Relaxed structures: Pmn21 Te2SO7(010) on Pm-3m BaSnO3(100)

2 cells of Te2SO7(010) on 5 of BaSnO3(100), with [001] along [012]; the film is strained by +4.5% and +0.3% in the plane and −3.2% along its normal. The learned potential PET-MAD placed the film on the substrate, for up to three pairs of terminations. DFT then relaxed up to 6 Å on each side of the interface, with the rest of the substrate held and the rest of the film rigid, and the same atoms of each slab alone.

The interface (25 Ba, 159 O, 12 S, 25 Sn and 24 Te atoms), relaxed in r2SCAN+rVV10:
245
Lattice="4.1233 8.2465 0 -8.2465 4.1233 0 0 0 57.6" pbc="T T F"
Sn -2.063 2.06 7.126
O -0.001 2.059 7.108
O -6.182 4.122 7.108
O -2.059 4.122 7.108
Sn -6.187 6.184 7.126
O -4.124 6.182 7.108
Sn -2.063 6.184 7.126
O -0.001 6.182 7.108
Sn 2.06 6.184 7.126
O -6.182 8.245 7.108
O -2.059 8.245 7.108
O 2.064 8.245 7.108
O -4.124 10.306 7.108
Sn -2.063 10.307 7.126
O -0.001 10.306 7.108
Ba -4.125 4.12 9.099
Ba -0.002 4.12 9.099
Ba -4.125 8.243 9.099
Ba -0.002 8.243 9.099
Ba 4.122 8.243 9.099
O -2.062 2.061 9.153
O -6.185 6.184 9.153
O -2.062 6.184 9.153
O 2.062 6.184 9.153
O -2.062 10.307 9.153
O -4.123 2.061 11.209
Sn -2.061 2.06 11.214
O 0.001 2.061 11.209
O -6.183 4.122 11.209
O -2.059 4.122 11.209
Sn -6.184 6.183 11.214
O -4.123 6.184 11.209
Sn -2.061 6.183 11.214
O 0.001 6.184 11.209
Sn 2.062 6.183 11.214
O -6.183 8.245 11.209
O -2.059 8.245 11.209
O 2.064 8.245 11.209
O -4.122 10.308 11.209
Sn -2.061 10.306 11.214
Ba 0 0 13.269
O -2.062 2.062 13.269
Ba -4.123 4.123 13.269
Ba 0 4.123 13.269
O -6.185 6.185 13.269
O -2.062 6.185 13.269
O 2.062 6.185 13.269
Ba -4.123 8.246 13.269
Ba 0 8.246 13.269
O -2.062 10.308 13.269
O -4.123 2.062 15.331
Sn -2.062 2.062 15.331
O 0 2.062 15.331
O -6.185 4.123 15.331
O -2.062 4.123 15.331
O 2.062 4.123 15.331
Sn -6.185 6.185 15.331
O -4.123 6.185 15.331
Sn -2.062 6.185 15.331
O 0 6.185 15.331
Sn 2.062 6.185 15.331
O -2.062 8.247 15.331
O 2.062 8.246 15.331
O -4.123 10.308 15.331
Sn -2.062 10.308 15.331
Ba 0 0 17.392
O -2.062 2.062 17.392
Ba -4.123 4.123 17.392
Ba 0 4.123 17.392
O -6.185 6.185 17.392
O -2.062 6.185 17.392
O 2.062 6.185 17.392
Ba -4.123 8.246 17.392
Ba 0 8.246 17.392
O -2.062 10.308 17.392
O -4.123 2.062 19.454
Sn -2.062 2.062 19.454
O 0 2.062 19.454
O -6.185 4.123 19.454
O -2.062 4.123 19.454
O 2.062 4.123 19.454
Sn -6.185 6.185 19.454
O -4.123 6.185 19.454
Sn -2.062 6.185 19.454
O 0 6.185 19.454
Sn 2.062 6.185 19.454
O -2.062 8.247 19.454
O 2.062 8.246 19.454
O -4.123 10.308 19.454
Sn -2.062 10.308 19.454
Ba 0.001 0 21.49
O -2.059 2.071 21.509
Ba -4.12 4.123 21.494
Ba -0.005 4.125 21.498
O -6.184 6.189 21.51
O -2.063 6.185 21.514
O 2.061 6.179 21.509
Ba -4.118 8.243 21.499
Ba -0.003 8.247 21.494
O -2.063 10.298 21.509
O -6.176 4.116 23.534
O 2.055 8.252 23.531
Sn -2.061 2.068 23.585
O 0 2.074 23.554
O -2.071 4.127 23.565
O 2.062 4.122 23.574
Sn -6.183 6.181 23.578
O -4.12 6.189 23.563
Sn -2.062 6.184 23.601
O -0.003 6.179 23.559
Sn 2.06 6.187 23.574
O -2.053 8.242 23.567
O -4.122 10.294 23.554
Sn -2.061 10.3 23.586
O 0 10.307 23.55
Ba -4.137 4.121 25.492
Ba 0.036 4.114 25.535
Ba 0.016 8.241 25.493
Ba 4.121 8.241 25.47
Ba -4.157 8.256 25.538
O -2.078 2.064 25.621
O -6.175 6.159 25.604
O -2.062 6.183 25.643
O 2.05 6.214 25.597
O -2.044 10.304 25.622
O 2.011 4.171 27.969
O 3.995 8.129 28.222
S 2.277 4.728 29.255
S 0.215 0.572 29.421
O -0.471 1.903 29.518
O -6.55 4.925 29.526
O 1.573 6.045 29.459
O -4.491 9.087 29.451
O 1.836 3.835 30.38
O 3.937 8.033 30.644
Te -0.436 3.219 31.296
Te -5.537 5.773 31.291
Te 1.618 7.304 31.277
Te -3.508 9.874 31.273
O -1.834 2.034 31.843
O 0.221 6.128 31.84
O -3.618 8.049 31.841
O -5.646 3.943 31.852
O 0.953 2.062 32.009
O 2.962 6.087 31.974
O -2.147 6.175 33.097
O 1.492 8.066 33.143
O -2.81 10.224 33.137
O -0.093 10.277 33.094
O -0.585 3.955 33.166
O -4.858 6.089 33.166
Te -2.423 1.624 33.726
Te -5.615 3.224 33.721
Te -0.362 5.758 33.741
Te -3.554 7.352 33.732
O 0.065 0.214 34.61
O 2.123 4.34 34.609
O -3.286 3.844 34.8
O -1.224 7.968 34.8
O -1.36 5.024 35.617
O -3.569 6.077 35.629
O 0.701 9.147 35.617
O -1.507 10.201 35.629
S -2.828 4.796 35.823
S -0.767 8.919 35.823
S 0.269 0.677 35.976
S 2.33 4.8 35.976
O -0.462 1.964 36.169
O -6.51 5.021 36.189
O 1.599 6.088 36.169
O -4.448 9.144 36.189
O 1.862 3.847 36.991
O 3.924 7.97 36.991
O -3.03 4.317 37.175
O -0.968 8.44 37.175
Te -5.512 5.771 38.049
Te -3.45 9.894 38.049
Te -0.484 3.228 38.077
Te 1.578 7.351 38.077
O -1.746 1.895 38.6
O -5.702 3.916 38.581
O 0.315 6.018 38.6
O -3.641 8.04 38.581
O 0.956 2.05 38.691
O 3.017 6.173 38.691
O -2.14 6.165 39.829
O -0.079 10.288 39.829
O -0.558 3.911 39.938
O -4.841 6.023 39.916
O 1.504 8.034 39.938
O -2.779 10.147 39.916
Te -5.636 3.229 40.439
Te -3.574 7.352 40.439
Te -2.421 1.642 40.465
Te -0.359 5.765 40.465
O 0.067 0.197 41.338
O 2.129 4.32 41.338
O -3.286 3.844 41.512
O -1.224 7.968 41.512
O -1.36 5.024 42.329
O -3.569 6.077 42.341
O 0.701 9.147 42.329
O -1.507 10.201 42.341
S -2.828 4.796 42.535
S -0.767 8.919 42.535
S 0.269 0.677 42.688
S 2.33 4.8 42.688
O -0.462 1.964 42.881
O -6.51 5.021 42.901
O 1.599 6.088 42.881
O -4.448 9.144 42.901
O 1.862 3.847 43.703
O 3.924 7.97 43.703
O -3.03 4.317 43.887
O -0.968 8.44 43.887
Te -0.479 3.218 44.786
Te -5.515 5.737 44.787
Te 1.582 7.342 44.786
Te -3.453 9.86 44.787
O -1.794 1.966 45.356
O 0.934 2.03 45.423
O -5.724 3.932 45.364
O 0.268 6.089 45.356
O 2.996 6.154 45.423
O -3.662 8.055 45.364
O -2.169 6.135 46.541
O -0.107 10.259 46.541
O -0.537 3.928 46.675
O -4.924 6.125 46.689
O 1.525 8.051 46.675
O -2.862 10.248 46.689
Te -2.467 1.632 47.257
Te -5.597 3.193 47.262
Te -0.406 5.755 47.257
Te -3.535 7.316 47.262
O -3.311 3.833 48.124
O -1.249 7.957 48.124
O -1.386 4.962 49.026
O -3.566 6.048 49.028
O 0.675 9.085 49.026
O -1.504 10.171 49.028
S -2.865 4.727 49.248
S -0.803 8.85 49.248
O -3.12 4.211 50.541
O -1.058 8.334 50.541

The strained slab of Pmn21 Te2SO7(010) alone (84 O, 12 S and 24 Te atoms), relaxed in r2SCAN+rVV10:
120
Lattice="4.1233 8.2465 0 -8.2465 4.1233 0 0 0 35.84" pbc="T T F"
O -0.042 0.053 6.674
O 2.02 4.174 6.675
S 0.223 0.593 7.955
S 2.285 4.716 7.956
O -0.473 1.917 8.168
O -6.546 4.955 8.171
O 1.59 6.04 8.169
O -4.484 9.079 8.172
O 1.841 3.832 9.098
O 3.903 7.956 9.097
Te -0.436 3.186 9.936
Te -5.567 5.754 9.934
Te 1.626 7.309 9.936
Te -3.506 9.877 9.934
O -1.821 2.002 10.505
O -5.688 3.934 10.514
O 0.24 6.125 10.505
O -3.627 8.057 10.514
O 0.931 2.021 10.658
O 2.992 6.144 10.659
O -0.091 10.285 11.75
O -0.577 3.939 11.815
O -4.875 6.09 11.816
O -2.153 6.161 11.751
O 1.485 8.063 11.816
O -2.813 10.213 11.816
Te -2.428 1.615 12.392
Te -5.624 3.214 12.388
Te -0.367 5.738 12.392
Te -3.563 7.337 12.389
O 0.062 0.21 13.273
O 2.123 4.333 13.273
O -3.288 3.837 13.463
O -1.227 7.961 13.463
O -1.363 5.017 14.28
O -3.572 6.071 14.293
O 0.699 9.14 14.28
O -1.51 10.194 14.293
S -2.831 4.789 14.487
S -0.769 8.912 14.487
S 0.266 0.67 14.639
S 2.328 4.793 14.639
O -0.465 1.958 14.833
O 1.597 6.081 14.833
O -6.512 5.014 14.852
O -4.451 9.138 14.852
O 1.86 3.84 15.655
O 3.921 7.963 15.655
O -3.032 4.31 15.838
O -0.971 8.434 15.838
Te -0.487 3.221 16.74
Te -5.515 5.764 16.713
Te 1.575 7.344 16.74
Te -3.453 9.887 16.713
O -5.705 3.91 17.244
O -3.643 8.033 17.244
O -1.749 1.888 17.264
O 0.313 6.011 17.264
O 0.953 2.043 17.354
O 3.014 6.166 17.354
O -2.143 6.158 18.492
O -0.082 10.281 18.492
O -0.56 3.904 18.601
O -4.843 6.017 18.579
O 1.501 8.027 18.601
O -2.782 10.14 18.579
Te -2.424 1.635 19.128
Te -5.638 3.222 19.103
Te -0.362 5.758 19.128
Te -3.577 7.346 19.103
O 0.065 0.19 20.001
O 2.126 4.314 20.001
O -3.288 3.837 20.175
O -1.227 7.961 20.175
O -1.363 5.017 20.992
O -3.572 6.071 21.005
O 0.699 9.14 20.992
O -1.51 10.194 21.005
S -2.831 4.789 21.199
S -0.769 8.912 21.199
S 0.266 0.67 21.351
S 2.328 4.793 21.351
O -0.465 1.958 21.545
O 1.597 6.081 21.545
O -6.512 5.014 21.564
O -4.451 9.138 21.564
O 1.86 3.84 22.367
O 3.921 7.963 22.367
O -3.032 4.31 22.55
O -0.971 8.434 22.55
Te -0.482 3.212 23.45
Te 1.58 7.335 23.45
Te -5.518 5.73 23.451
Te -3.456 9.853 23.451
O -1.797 1.959 24.02
O -5.726 3.925 24.027
O 0.265 6.082 24.02
O -3.665 8.049 24.027
O 0.931 2.024 24.086
O 2.993 6.147 24.086
O -2.171 6.129 25.204
O -0.11 10.252 25.204
O -0.539 3.921 25.338
O 1.522 8.044 25.338
O -4.927 6.118 25.352
O -2.865 10.242 25.352
Te -2.47 1.625 25.92
Te -5.6 3.186 25.926
Te -0.408 5.748 25.92
Te -3.538 7.31 25.926
O -3.313 3.827 26.788
O -1.252 7.95 26.788
O -1.389 4.955 27.689
O -3.569 6.042 27.691
O 0.673 9.078 27.689
O -1.507 10.165 27.691
S -2.867 4.72 27.911
S -0.806 8.843 27.911
O -3.123 4.204 29.205
O -1.061 8.327 29.205

The interface (25 Ba, 159 O, 12 S, 25 Sn and 24 Te atoms), relaxed in r2SCAN+rVV10:
245
Lattice="4.1233 8.2465 0 -8.2465 4.1233 0 0 0 57.6" pbc="T T F"
O -2.065 2.06 7.294
O -6.188 6.183 7.294
O -2.065 6.183 7.294
O 2.059 6.183 7.294
O -2.065 10.307 7.294
Ba -8.245 4.122 7.418
Ba -4.122 4.122 7.418
Ba 0.001 4.122 7.418
Ba -4.122 8.245 7.418
Ba 0.001 8.245 7.418
Sn -2.063 2.059 9.333
Sn -6.186 6.183 9.333
Sn -2.063 6.183 9.333
Sn 2.061 6.183 9.333
Sn -2.063 10.306 9.333
O 0 2.06 9.354
O -6.184 4.122 9.354
O -2.061 4.122 9.354
O -4.123 6.183 9.354
O 0 6.183 9.354
O -6.184 8.245 9.354
O -2.061 8.245 9.354
O 2.062 8.245 9.354
O -4.123 10.307 9.354
O 0 10.307 9.354
O -2.063 2.062 11.403
Ba -4.126 4.12 11.432
Ba -0.003 4.12 11.432
O -6.186 6.185 11.403
O -2.063 6.185 11.403
O 2.061 6.185 11.403
Ba -4.126 8.244 11.432
Ba -0.002 8.244 11.432
Ba 4.121 8.244 11.432
O -2.063 10.309 11.403
O -4.123 2.062 13.467
Sn -2.062 2.062 13.467
O 0 2.062 13.467
O -6.185 4.123 13.467
O -2.062 4.123 13.467
O 2.062 4.123 13.467
Sn -6.185 6.185 13.467
O -4.123 6.185 13.467
Sn -2.062 6.185 13.467
O 0 6.185 13.467
Sn 2.062 6.185 13.467
O -2.062 8.247 13.467
O 2.062 8.246 13.467
O -4.123 10.308 13.467
Sn -2.062 10.308 13.467
Ba 0 0 15.528
O -2.062 2.062 15.528
Ba -4.123 4.123 15.528
Ba 0 4.123 15.528
O -6.185 6.185 15.528
O -2.062 6.185 15.528
O 2.062 6.185 15.528
Ba -4.123 8.246 15.528
Ba 0 8.246 15.528
O -2.062 10.308 15.528
O -4.123 2.062 17.59
Sn -2.062 2.062 17.59
O 0 2.062 17.59
O -6.185 4.123 17.59
O -2.062 4.123 17.59
O 2.062 4.123 17.59
Sn -6.185 6.185 17.59
O -4.123 6.185 17.59
Sn -2.062 6.185 17.59
O 0 6.185 17.59
Sn 2.062 6.185 17.59
O -2.062 8.247 17.59
O 2.062 8.246 17.59
O -4.123 10.308 17.59
Sn -2.062 10.308 17.59
Ba 0 0 19.652
O -2.062 2.062 19.652
Ba -4.123 4.123 19.652
Ba 0 4.123 19.652
O -6.185 6.185 19.652
O -2.062 6.185 19.652
O 2.062 6.185 19.652
Ba -4.123 8.246 19.652
Ba 0 8.246 19.652
O -2.062 10.308 19.652
Sn -2.062 2.059 21.703
O -0.001 2.065 21.71
O -6.186 4.121 21.712
O -2.064 4.117 21.713
Sn -6.185 6.182 21.709
O -4.122 6.176 21.725
Sn -2.057 6.179 21.701
O 0 6.183 21.68
Sn 2.057 6.184 21.7
O -6.182 8.243 21.714
O -2.066 8.245 21.717
O 2.065 8.246 21.715
O -4.126 10.31 21.727
Sn -2.062 10.306 21.706
O 0.001 10.3 21.708
O -2.06 2.058 23.773
Ba -8.243 4.124 23.814
Ba -4.127 4.116 23.816
Ba 0.003 4.109 23.815
O -6.213 6.177 23.776
O -2.005 6.162 23.753
O 1.993 6.183 23.751
Ba -4.124 8.239 23.8
Ba -0.004 8.248 23.811
O -2.028 10.315 23.767
O -4.103 6.18 25.71
O -4.147 10.307 25.674
Sn -2.063 2.055 25.788
O -6.188 4.117 25.844
O -2.069 4.119 25.85
Sn -6.174 6.173 25.806
Sn -2.058 6.184 25.763
Sn 2.058 6.172 25.76
O -6.167 8.238 25.832
O -2.068 8.238 25.788
O 2.067 8.238 25.847
Sn -2.073 10.303 25.792
O 0.001 10.296 25.849
O -0.001 2.062 25.86
O 0 6.178 25.869
O -2.7 10.126 28.055
O -5.559 6.16 28.17
O -3.459 6.931 29.238
S -2.522 10.902 29.242
O -7.462 3.899 29.301
S -4.941 6.853 29.254
O -5.202 3.034 29.403
O -5.48 8.252 29.378
O -2.934 10.087 30.448
O -5.279 6.122 30.549
Te -7.432 5.293 31.077
Te -2.291 7.849 31.057
Te -5.354 9.502 31.14
Te -4.283 3.849 31.169
O 1.43 4.266 31.669
O -2.42 6.053 31.694
O 3.571 8.216 31.708
O -0.16 10.245 31.663
O -6.083 4.125 31.844
O -4.024 8.263 31.816
O 0.669 2 32.906
O -0.941 4.187 32.92
O -1.529 8.259 32.856
O 1.177 8.282 32.917
O 2.758 6.069 33.033
O -3.666 4.139 33.068
Te 0.86 3.791 33.522
Te -0.216 9.489 33.508
Te -2.324 5.378 33.597
Te 2.965 7.879 33.576
O -4.936 6.501 34.429
O -2.878 10.627 34.43
O -2.087 1.875 34.62
O -0.025 5.998 34.62
O -0.131 2.988 35.449
O -2.299 4.123 35.437
O 1.931 7.112 35.449
O -0.237 8.246 35.437
S -1.6 2.812 35.643
S 0.461 6.935 35.643
S -4.692 6.941 35.795
S -2.63 11.065 35.795
O -5.285 3.006 35.989
O -7.458 4.125 36.008
O -3.223 7.129 35.989
O -5.396 8.248 36.008
O -5.174 5.995 36.811
O -3.112 10.118 36.811
O -1.862 2.363 36.995
O 0.2 6.487 36.995
Te -4.261 3.746 37.896
Te -7.457 5.373 37.869
Te -2.2 7.87 37.896
Te -5.395 9.496 37.869
O 1.482 4.108 38.4
O -2.508 6.06 38.42
O 3.544 8.231 38.4
O -0.447 10.183 38.42
O -6.067 4.191 38.511
O -4.005 8.315 38.511
O -0.917 4.183 39.648
O 1.144 8.307 39.648
O 0.589 1.938 39.736
O 2.651 6.062 39.736
O -3.671 4.097 39.757
O -1.609 8.22 39.757
Te 0.893 3.749 40.259
Te -2.306 5.368 40.285
Te 2.954 7.872 40.259
Te -0.244 9.492 40.285
O -4.955 6.492 41.157
O -2.893 10.615 41.157
O -2.087 1.875 41.331
O -0.025 5.998 41.331
O -2.299 4.123 42.149
O -0.237 8.246 42.149
O -0.131 2.988 42.161
O 1.931 7.112 42.161
S -1.6 2.812 42.355
S 0.461 6.935 42.355
S -4.692 6.941 42.507
S -2.63 11.065 42.507
O -5.285 3.006 42.701
O -7.458 4.125 42.72
O -3.223 7.129 42.701
O -5.396 8.248 42.72
O -5.174 5.995 43.523
O -3.112 10.118 43.523
O -1.862 2.363 43.706
O 0.2 6.487 43.706
Te -4.271 3.744 44.606
Te -7.482 5.35 44.607
Te -2.21 7.868 44.606
Te -5.42 9.473 44.607
O 1.508 4.1 45.183
O -6.07 4.162 45.243
O -2.423 6.064 45.176
O 3.57 8.224 45.183
O -4.008 8.286 45.243
O -0.362 10.188 45.176
O -0.924 4.143 46.361
O 1.137 8.266 46.361
O 0.721 1.933 46.509
O -3.669 4.124 46.495
O 2.782 6.056 46.509
O -1.608 8.247 46.495
Te 0.841 3.758 47.082
Te -2.286 5.325 47.077
Te 2.902 7.882 47.082
Te -0.225 9.449 47.077
O -2.08 1.849 47.944
O -0.019 5.972 47.944
O -0.155 2.973 48.848
O -2.333 4.065 48.846
O 1.906 7.096 48.848
O -0.271 8.188 48.846
S -1.634 2.741 49.067
S 0.428 6.864 49.067
O -1.893 2.227 50.361
O 0.169 6.351 50.361
